Relaxed structures from a DFT study of (2,4-dimethylpentadienyl)(ethylcyclopentadienyl)ruthenium adsorbed on hydroxylated monoclinic HfO2(-111), with 2.3 terminal OH and 2.3 bridging OH per nm²

They can include metastable forms and reference structures, such as a clean host or a free molecule. Learned potentials proposed many of the starting structures, and made any amorphous part.

A slab (C14H32Hf36O78Ru), relaxed in r2SCAN+rVV10 with the first 45 atoms held:
161
Lattice="11.8704 0 0 -4.9449 11.0328 0 0 0 35" pbc="T T F"
H 5.751 0.775 5.004
H 0.148 4.439 5
H 6.411 8.122 5.001
O 6.536 0.742 5.556
O 0.933 4.409 5.553
O 7.196 8.091 5.554
H 7.313 2.317 5.789
H 1.708 5.995 5.787
H -3.897 9.674 5.787
O 7.827 3.063 6.194
O 2.221 6.74 6.193
O -3.384 10.418 6.194
O 10.59 0.437 6.717
O 4.985 4.115 6.717
O -0.62 7.793 6.717
O 4.18 0.523 6.891
O -1.425 4.201 6.891
O 4.84 7.878 6.891
O 1.743 1.992 7.309
Hf 9.5 2.307 7.263
O 8.008 5.67 7.308
Hf 3.895 5.984 7.263
O 2.403 9.348 7.307
Hf -1.71 9.662 7.263
Hf 6.26 0.164 7.485
O 8.253 0.694 7.528
Hf 3.756 2.563 7.468
Hf 0.655 3.841 7.484
O 2.648 4.372 7.528
Hf -1.849 6.241 7.467
Hf 6.92 7.519 7.484
O -2.957 8.05 7.527
Hf 4.416 9.918 7.467
Hf 0.508 0.409 7.787
Hf 6.774 4.087 7.787
Hf 1.168 7.764 7.787
O 5.817 2.115 8.188
O 0.213 5.793 8.187
O 6.478 9.47 8.187
O -0.555 2.245 8.378
O 5.71 5.923 8.378
O 0.104 9.6 8.378
O 8.502 3.201 8.729
O 2.897 6.879 8.728
O -2.708 10.556 8.728
O 3.698 2.761 9.433
O -1.909 6.443 9.432
O 4.359 10.121 9.438
O 6.615 0.147 9.792
O 1.006 3.824 9.784
O 7.272 7.505 9.79
O 0.205 0.297 9.939
O 6.469 3.973 9.936
O 0.865 7.66 9.94
Hf 5.494 1.975 10.294
Hf -0.115 5.653 10.292
Hf 6.15 9.335 10.301
Hf -0.27 2.274 10.543
Hf 5.997 5.952 10.545
O 4.224 0.414 10.617
O -1.382 4.088 10.617
O 4.887 7.769 10.625
Hf 0.392 9.636 10.566
O 9.624 1.678 10.676
O 4.019 5.362 10.669
O -1.583 9.035 10.686
Hf 8.509 3.49 10.752
Hf 2.904 7.177 10.75
Hf -2.693 10.848 10.753
Hf 8.362 0.116 10.997
Hf 2.756 3.802 10.974
Hf -2.851 7.469 10.984
O 1.77 1.792 11.351
O 8.032 5.464 11.35
O 2.431 9.151 11.362
O 7.234 1.947 11.514
O 1.628 5.636 11.493
O -3.968 9.309 11.51
O 4.557 3.012 11.837
O -1.062 6.672 11.839
O 5.215 10.364 11.858
O -0.284 2.526 12.575
O 5.977 6.191 12.578
O 0.39 9.919 12.597
O 8.802 3.519 12.922
O 3.198 7.196 12.918
O -2.401 10.891 12.944
O 2.42 3.679 13.058
O -3.204 7.311 13.074
O 3.093 11.015 13.099
Hf 1.468 1.686 13.493
Hf 7.736 5.353 13.51
Hf 2.123 9.035 13.514
O -0.005 5.053 13.738
O 6.258 8.74 13.733
O 5.596 1.397 13.778
Hf 7.592 1.924 13.818
Hf 4.497 3.238 13.794
Hf 1.981 5.605 13.798
Hf -1.117 6.872 13.799
Hf -3.608 9.268 13.794
Hf 5.162 10.557 13.83
O 0.254 0.089 14.021
Hf -1.262 3.463 14.035
O 6.513 3.77 14.018
Hf 5.005 7.144 14.03
O 0.9 7.441 14.001
Hf -0.601 10.851 14.09
O -1.532 8.873 14.299
O 9.663 1.575 14.418
O 4.052 5.25 14.419
O 3.26 1.733 14.525
O -2.344 5.326 14.578
O 3.924 9.006 14.575
O 0.421 2.707 15.107
O 6.68 6.387 15.101
O 1.099 10.046 15.104
H 0.938 3.469 15.487
H 7.209 7.134 15.489
H 1.602 10.779 15.538
O 1.704 5 15.732
O 7.983 8.661 15.71
O 7.313 1.355 15.763
H -1.526 9.943 16.087
H 2.517 4.956 16.242
H 2.54 0.511 16.348
H 8.117 1.312 16.288
H -3.236 8.75 16.42
H 10.122 0.24 16.462
H 6.241 9.83 16.534
H -0.936 8.386 16.671
C -1.695 10.81 16.714
H 0.5 0.918 17.128
C 5.75 10.611 17.122
H 5.196 2.103 17.204
C 4.219 0.265 17.646
H 3.47 2.273 17.57
C -1.071 8.299 17.744
C 4.384 1.746 17.849
H 5.043 10.133 17.804
C -0.14 0.419 17.861
H -1.339 7.294 18.063
H 11.226 1.227 18.403
H 7.186 8.54 18.415
C 0.014 10.409 18.48
C -0.205 9.006 18.631
Ru -2.13 9.977 18.646
H 4.639 1.994 18.88
C -4.26 10.689 18.862
C 7.696 9.272 19.022
H 0.631 10.883 19.239
H 1.365 7.864 19.526
C 0.411 8.315 19.815
C 1.483 0.251 19.884
H 1.623 1.314 20.021
H -0.236 7.508 20.163
C -3.336 8.999 20.157
H -3.108 8.021 20.553
H 0.594 8.999 20.645
C -2.898 10.25 20.688
H -2.27 10.39 21.555

A slab (C14H32Hf36O78Ru), relaxed in r2SCAN+rVV10 with the first 45 atoms held:
161
Lattice="11.8704 0 0 -4.9449 11.0328 0 0 0 35" pbc="T T F"
H 5.751 0.775 5.004
H 0.148 4.439 5
H 6.411 8.122 5.001
O 6.536 0.742 5.556
O 0.933 4.409 5.553
O 7.196 8.091 5.554
H 7.313 2.317 5.789
H 1.708 5.995 5.787
H -3.897 9.674 5.787
O 7.827 3.063 6.194
O 2.221 6.74 6.193
O -3.384 10.418 6.194
O 10.59 0.437 6.717
O 4.985 4.115 6.717
O -0.62 7.793 6.717
O 4.18 0.523 6.891
O -1.425 4.201 6.891
O 4.84 7.878 6.891
O 1.743 1.992 7.309
Hf 9.5 2.307 7.263
O 8.008 5.67 7.308
Hf 3.895 5.984 7.263
O 2.403 9.348 7.307
Hf -1.71 9.662 7.263
Hf 6.26 0.164 7.485
O 8.253 0.694 7.528
Hf 3.756 2.563 7.468
Hf 0.655 3.841 7.484
O 2.648 4.372 7.528
Hf -1.849 6.241 7.467
Hf 6.92 7.519 7.484
O -2.957 8.05 7.527
Hf 4.416 9.918 7.467
Hf 0.508 0.409 7.787
Hf 6.774 4.087 7.787
Hf 1.168 7.764 7.787
O 5.817 2.115 8.188
O 0.213 5.793 8.187
O 6.478 9.47 8.187
O -0.555 2.245 8.378
O 5.71 5.923 8.378
O 0.104 9.6 8.378
O 8.502 3.201 8.729
O 2.897 6.879 8.728
O -2.708 10.556 8.728
O 3.708 2.785 9.427
O -1.912 6.451 9.434
O 4.372 10.134 9.442
O 6.623 0.141 9.8
O 1.006 3.839 9.773
O 7.286 7.525 9.805
O 0.2 0.29 9.948
O 6.469 3.979 9.939
O 0.862 7.663 9.946
Hf 5.497 1.974 10.29
Hf -0.113 5.655 10.281
Hf 6.155 9.336 10.299
Hf -0.27 2.284 10.536
Hf 5.998 5.966 10.546
O 4.221 0.415 10.558
O -1.389 4.084 10.587
O 4.881 7.771 10.569
Hf 0.377 9.642 10.597
O 9.632 1.659 10.711
O 4.036 5.371 10.709
O -1.6 9.035 10.693
Hf -2.69 10.869 10.737
Hf 8.51 3.482 10.756
Hf 2.903 7.188 10.759
Hf 8.354 0.101 11.003
Hf 2.758 3.813 10.964
Hf -2.849 7.468 11.009
O 1.768 1.824 11.31
O 8.022 5.457 11.354
O 2.417 9.154 11.374
O 7.229 1.942 11.513
O 1.629 5.643 11.493
O -3.971 9.321 11.58
O 4.548 2.985 11.835
O -1.074 6.64 11.835
O 5.195 10.258 11.893
O -0.264 2.584 12.557
O 6.028 6.352 12.582
O 0.369 9.939 12.624
O -2.334 10.953 12.836
O 8.815 3.507 12.922
O 3.219 7.218 12.922
O 2.44 3.696 13.048
O -3.212 7.318 13.107
O 3.088 11.023 13.102
Hf 1.498 1.726 13.457
Hf 7.76 5.358 13.5
Hf 2.092 9.055 13.521
O 0.246 0.151 13.828
O 5.568 1.389 13.843
Hf 7.565 1.91 13.814
Hf 4.505 3.228 13.79
O 0.016 5.036 13.765
Hf 2.004 5.618 13.8
Hf -1.104 6.833 13.789
Hf -3.512 9.385 13.751
Hf 5.178 10.581 13.84
Hf -1.251 3.446 14.042
O 6.512 3.764 13.953
O 0.913 7.432 14.002
Hf 5.026 7.171 14.072
O -1.5 8.793 14.181
O 6.402 8.82 14.159
Hf -0.71 10.831 14.195
O 9.682 1.552 14.429
O 4.072 5.286 14.405
O 3.934 9.019 14.548
O 3.247 1.773 14.56
O -2.347 5.297 14.598
O 0.437 2.681 15.102
O 6.652 6.253 15.069
O 1.054 10.05 15.151
O -2.572 10.447 15.441
H 0.958 3.435 15.486
H 1.572 10.787 15.552
O 1.743 4.991 15.733
O 7.353 1.387 15.774
H 1.937 0.17 15.85
H 6.921 6.358 16.009
H 2.56 4.937 16.237
H 8.183 1.331 16.256
H 7.61 8.382 16.373
H 4.904 4.662 16.649
H -2.698 7.499 16.637
H 7.666 4.259 16.656
H 5.826 8.341 16.706
H 5.461 2.231 17.01
H 3.707 2.503 17.091
C 8.25 7.868 17.081
H 4.537 7.343 17.51
C 4.662 2.719 17.576
C 5.534 7.776 17.585
C 4.903 4.23 17.656
C 7.487 4.531 17.686
H 4.09 4.712 18.209
C 6.204 4.555 18.314
Ru 7.143 6.575 18.409
C -3.491 8.351 18.417
H 9.542 4.912 18.503
H 4.643 2.274 18.574
H -1.456 7.721 18.641
C 8.476 4.862 18.669
H -1.707 9.449 18.822
C 5.878 8.253 18.889
C -2.135 8.469 19.053
C 7.224 8.605 19.215
C 6.404 4.895 19.685
H 4.102 7.502 19.826
C 7.801 5.086 19.907
C 4.854 8.274 19.99
H 4.333 9.237 19.998
H -2.172 8.352 20.137
H 7.41 8.863 20.254
H 5.62 5.002 20.421
H 8.266 5.343 20.847
H 5.304 8.123 20.973

A slab (C14H32Hf36O78Ru), relaxed in r2SCAN+rVV10 with the first 45 atoms held:
161
Lattice="11.8704 0 0 -4.9449 11.0328 0 0 0 35" pbc="T T F"
H 5.751 0.775 5.004
H 0.148 4.439 5
H 6.411 8.122 5.001
O 6.536 0.742 5.556
O 0.933 4.409 5.553
O 7.196 8.091 5.554
H 7.313 2.317 5.789
H 1.708 5.995 5.787
H -3.897 9.674 5.787
O 7.827 3.063 6.194
O 2.221 6.74 6.193
O -3.384 10.418 6.194
O 10.59 0.437 6.717
O 4.985 4.115 6.717
O -0.62 7.793 6.717
O 4.18 0.523 6.891
O -1.425 4.201 6.891
O 4.84 7.878 6.891
O 1.743 1.992 7.309
Hf 9.5 2.307 7.263
O 8.008 5.67 7.308
Hf 3.895 5.984 7.263
O 2.403 9.348 7.307
Hf -1.71 9.662 7.263
Hf 6.26 0.164 7.485
O 8.253 0.694 7.528
Hf 3.756 2.563 7.468
Hf 0.655 3.841 7.484
O 2.648 4.372 7.528
Hf -1.849 6.241 7.467
Hf 6.92 7.519 7.484
O -2.957 8.05 7.527
Hf 4.416 9.918 7.467
Hf 0.508 0.409 7.787
Hf 6.774 4.087 7.787
Hf 1.168 7.764 7.787
O 5.817 2.115 8.188
O 0.213 5.793 8.187
O 6.478 9.47 8.187
O -0.555 2.245 8.378
O 5.71 5.923 8.378
O 0.104 9.6 8.378
O 8.502 3.201 8.729
O 2.897 6.879 8.728
O -2.708 10.556 8.728
O 3.7 2.767 9.436
O -1.907 6.446 9.434
O 4.36 10.121 9.434
O 6.613 0.151 9.788
O 1.008 3.825 9.788
O 7.275 7.501 9.787
O 0.205 0.299 9.938
O 6.472 3.976 9.939
O 0.865 7.657 9.94
Hf 5.491 1.977 10.297
Hf -0.115 5.656 10.295
Hf 6.154 9.332 10.296
Hf -0.269 2.277 10.543
Hf 6 5.953 10.547
O 4.223 0.413 10.615
O -1.381 4.09 10.615
O 4.888 7.768 10.619
Hf 0.391 9.636 10.557
O 9.624 1.682 10.675
O 4.022 5.359 10.676
Hf 2.907 7.175 10.748
O -1.583 9.034 10.682
Hf 8.511 3.493 10.754
Hf -2.697 10.845 10.753
Hf 8.361 0.12 10.985
Hf 2.758 3.799 10.984
Hf -2.85 7.471 10.99
O 2.432 9.154 11.348
O 1.77 1.791 11.353
O 8.038 5.468 11.358
O 7.232 1.95 11.515
O 1.632 5.634 11.498
O -3.971 9.304 11.503
O -1.059 6.676 11.848
O 5.214 10.364 11.845
O 4.555 3.003 11.853
O -0.286 2.534 12.575
O 5.991 6.206 12.578
O 0.383 9.907 12.589
O 8.806 3.518 12.925
O 3.206 7.204 12.913
O -2.402 10.873 12.932
O 2.419 3.671 13.072
O -3.184 7.329 13.088
O 3.094 11.018 13.084
Hf 1.469 1.681 13.491
Hf 7.739 5.355 13.515
Hf 2.138 9.036 13.495
O -0.007 5.063 13.748
O 6.263 8.745 13.731
O 5.596 1.391 13.805
Hf 7.59 1.922 13.814
Hf 4.496 3.222 13.816
Hf 1.988 5.608 13.796
Hf -1.112 6.881 13.812
Hf -3.614 9.277 13.816
Hf 5.163 10.563 13.808
O 0.246 0.095 14.007
Hf -1.259 3.464 14.041
O 6.516 3.77 14.016
Hf 5.01 7.147 14.031
O 0.905 7.448 13.979
Hf -0.612 10.813 14.08
O 9.665 1.566 14.422
O 4.057 5.256 14.396
O -1.535 8.901 14.384
O 3.252 1.693 14.525
O -2.342 5.331 14.58
O 3.934 9.016 14.569
O 0.431 2.713 15.104
O 6.682 6.389 15.105
O 1.138 10.044 15.078
H 0.941 3.475 15.487
H 7.201 7.132 15.511
H 1.651 10.79 15.482
O 1.705 5.03 15.733
O 7.963 8.696 15.736
O 7.33 1.331 15.763
H 8.154 1.279 16.256
H 2.497 5.007 16.277
H -3.16 8.748 16.34
H 4.569 0.457 16.386
H 0.093 8.025 16.358
H 1.957 1.229 16.56
H 3.874 3.378 16.555
H 5.587 2.934 16.81
C -1.158 11.013 16.972
C 2.451 0.476 17.153
C 4.737 3.487 17.222
H 5.004 4.549 17.244
C 0.217 7.856 17.428
H 1.11 7.245 17.565
H -0.64 7.291 17.804
H 1.207 9.745 17.754
C -0.888 10.031 17.983
C 0.344 9.202 18.147
H 2.279 3.442 18.297
C -3.06 10.831 18.278
C 4.342 2.989 18.59
H -4.071 10.934 18.638
C -2.062 9.938 18.782
Ru 3.596 1.011 18.908
H 6.295 2.159 18.876
C 2.99 3.083 19.038
H 0.522 9.036 19.213
C 5.32 2.266 19.345
H -2.174 9.289 19.64
H 2.751 3.391 20.046
H 6.84 0.239 20.063
C 5.058 1.409 20.454
C 6.148 0.463 20.877
C 3.756 1.325 21.041
H 0.776 10.559 21.24
H 3.227 2.209 21.367
H 3.612 0.475 21.704
H 6.721 0.897 21.702

A slab (C14H32Hf36O78Ru), relaxed in r2SCAN+rVV10 with the first 45 atoms held:
161
Lattice="11.8704 0 0 -4.9449 11.0328 0 0 0 35" pbc="T T F"
H 5.751 0.775 5.004
H 0.148 4.439 5
H 6.411 8.122 5.001
O 6.536 0.742 5.556
O 0.933 4.409 5.553
O 7.196 8.091 5.554
H 7.313 2.317 5.789
H 1.708 5.995 5.787
H -3.897 9.674 5.787
O 7.827 3.063 6.194
O 2.221 6.74 6.193
O -3.384 10.418 6.194
O 10.59 0.437 6.717
O 4.985 4.115 6.717
O -0.62 7.793 6.717
O 4.18 0.523 6.891
O -1.425 4.201 6.891
O 4.84 7.878 6.891
O 1.743 1.992 7.309
Hf 9.5 2.307 7.263
O 8.008 5.67 7.308
Hf 3.895 5.984 7.263
O 2.403 9.348 7.307
Hf -1.71 9.662 7.263
Hf 6.26 0.164 7.485
O 8.253 0.694 7.528
Hf 3.756 2.563 7.468
Hf 0.655 3.841 7.484
O 2.648 4.372 7.528
Hf -1.849 6.241 7.467
Hf 6.92 7.519 7.484
O -2.957 8.05 7.527
Hf 4.416 9.918 7.467
Hf 0.508 0.409 7.787
Hf 6.774 4.087 7.787
Hf 1.168 7.764 7.787
O 5.817 2.115 8.188
O 0.213 5.793 8.187
O 6.478 9.47 8.187
O -0.555 2.245 8.378
O 5.71 5.923 8.378
O 0.104 9.6 8.378
O 8.502 3.201 8.729
O 2.897 6.879 8.728
O -2.708 10.556 8.728
O 3.699 2.764 9.435
O -1.908 6.442 9.432
O 4.359 10.119 9.435
O 6.612 0.15 9.79
O 1.01 3.823 9.788
O 7.274 7.504 9.788
O 0.207 0.297 9.938
O 6.469 3.974 9.937
O 0.864 7.659 9.941
Hf 5.492 1.977 10.296
Hf -0.113 5.654 10.293
Hf 6.153 9.332 10.295
Hf -0.267 2.274 10.544
Hf 5.997 5.952 10.544
O 4.224 0.413 10.616
O -1.379 4.088 10.616
O 4.887 7.769 10.621
Hf 0.389 9.637 10.572
O 9.624 1.68 10.673
O 4.02 5.36 10.675
Hf 2.904 7.177 10.749
O -1.584 9.034 10.685
Hf 8.512 3.493 10.751
Hf -2.693 10.848 10.755
Hf 8.36 0.119 10.984
Hf 2.758 3.798 10.984
Hf -2.85 7.469 10.983
O 1.773 1.788 11.357
O 8.036 5.465 11.351
O 2.425 9.155 11.355
O 7.234 1.95 11.512
O 1.631 5.634 11.497
O -3.969 9.307 11.509
O 4.557 3.003 11.85
O -1.058 6.677 11.839
O 5.216 10.365 11.842
O -0.281 2.525 12.575
O 5.986 6.2 12.574
O 0.376 9.916 12.609
O 8.809 3.518 12.921
O 3.197 7.207 12.914
O -2.395 10.877 12.947
O 2.418 3.672 13.068
O -3.194 7.318 13.075
O 3.094 11.017 13.082
Hf 1.473 1.679 13.503
Hf 7.738 5.354 13.509
Hf 2.124 9.038 13.504
O -0.006 5.057 13.735
O 6.262 8.742 13.725
O 5.605 1.394 13.807
Hf 7.598 1.922 13.805
Hf 4.5 3.228 13.81
Hf 1.984 5.607 13.794
Hf -1.113 6.877 13.8
Hf -3.607 9.269 13.793
Hf 5.163 10.56 13.803
O 0.251 0.085 14.019
Hf -1.256 3.463 14.034
O 6.52 3.769 14.008
Hf 5.006 7.15 14.023
O 0.901 7.444 13.997
Hf -0.608 10.846 14.125
O 9.676 1.563 14.411
O 4.05 5.26 14.391
O -1.547 8.874 14.36
O 3.264 1.711 14.519
O -2.342 5.332 14.578
O 3.933 9.019 14.567
O 0.42 2.709 15.104
O 6.673 6.385 15.099
O 1.133 10.045 15.1
H 0.941 3.466 15.486
H 7.189 7.141 15.49
H 1.654 10.787 15.496
O 1.696 5.013 15.731
O 7.95 8.675 15.729
O 7.375 1.336 15.758
H 8.222 1.282 16.21
H 2.488 4.985 16.273
H -3.165 8.615 16.319
H 4.46 4.135 16.537
H -1.175 9.698 16.456
H -3.595 10.971 16.64
H 5.946 3.164 16.657
C -1.357 10.708 16.799
C 2.305 0.33 16.96
C 5.233 3.771 17.221
H 5.635 0.375 17.43
C 4.572 0.558 17.381
C 2.532 1.595 17.558
H 5.763 4.653 17.586
C 3.924 1.744 17.822
H 1.769 2.331 17.773
C 4.619 2.952 18.358
H 3.914 3.558 18.934
H -4.012 9.168 18.87
Ru -1.791 10.931 18.912
H 5.41 2.643 19.046
H 11.631 0.129 19.387
C -3.181 9.399 19.533
H 0.573 9.665 19.834
H -2.681 8.521 19.917
C -0.482 9.692 20.098
C 0.27 0.263 20.342
H -0.9 8.712 20.278
C -3.36 10.565 20.337
H 0.393 1.332 20.524
H 5.972 0.764 20.747
C -0.881 10.827 20.867
C 2.685 0.128 21.028
H 6.541 10.889 21.12
C 5.088 0.766 21.387
H 4.701 1.784 21.445
H 2.48 1.072 21.526
H 5.414 0.468 22.388

The free adsorbate (C14H20Ru), relaxed in r2SCAN+rVV10:
35
C14H20Ru
Ru 0.176 -0.211 0.249
C -1.798 -0.935 0.906
C -1.933 0.44 0.565
C -2.834 1.027 -0.476
C -3.143 0.092 -1.637
C -1.074 1.182 1.436
C -0.417 0.271 2.316
C -0.86 -1.046 1.986
H -2.31 -1.756 0.43
H -3.77 1.328 0.011
H -2.38 1.95 -0.849
H -3.683 -0.793 -1.301
H -2.219 -0.239 -2.114
H -3.762 0.592 -2.382
H -0.959 2.257 1.426
H 0.271 0.532 3.105
H -0.567 -1.961 2.477
C 0.529 0.637 -1.712
C 1.58 1.018 -0.822
C 1.847 2.469 -0.525
C 2.311 0.04 -0.081
C 1.988 -1.347 0.026
C 2.642 -2.137 1.127
C 0.972 -1.933 -0.789
H -0.109 1.456 -2.038
H 0.678 -0.114 -2.475
H 0.939 3.058 -0.658
H 2.595 2.864 -1.221
H 2.215 2.621 0.491
H 3.021 0.424 0.647
H 2.928 -1.507 1.971
H 3.543 -2.632 0.751
H 1.971 -2.917 1.487
H 0.969 -1.814 -1.863
H 0.641 -2.918 -0.467
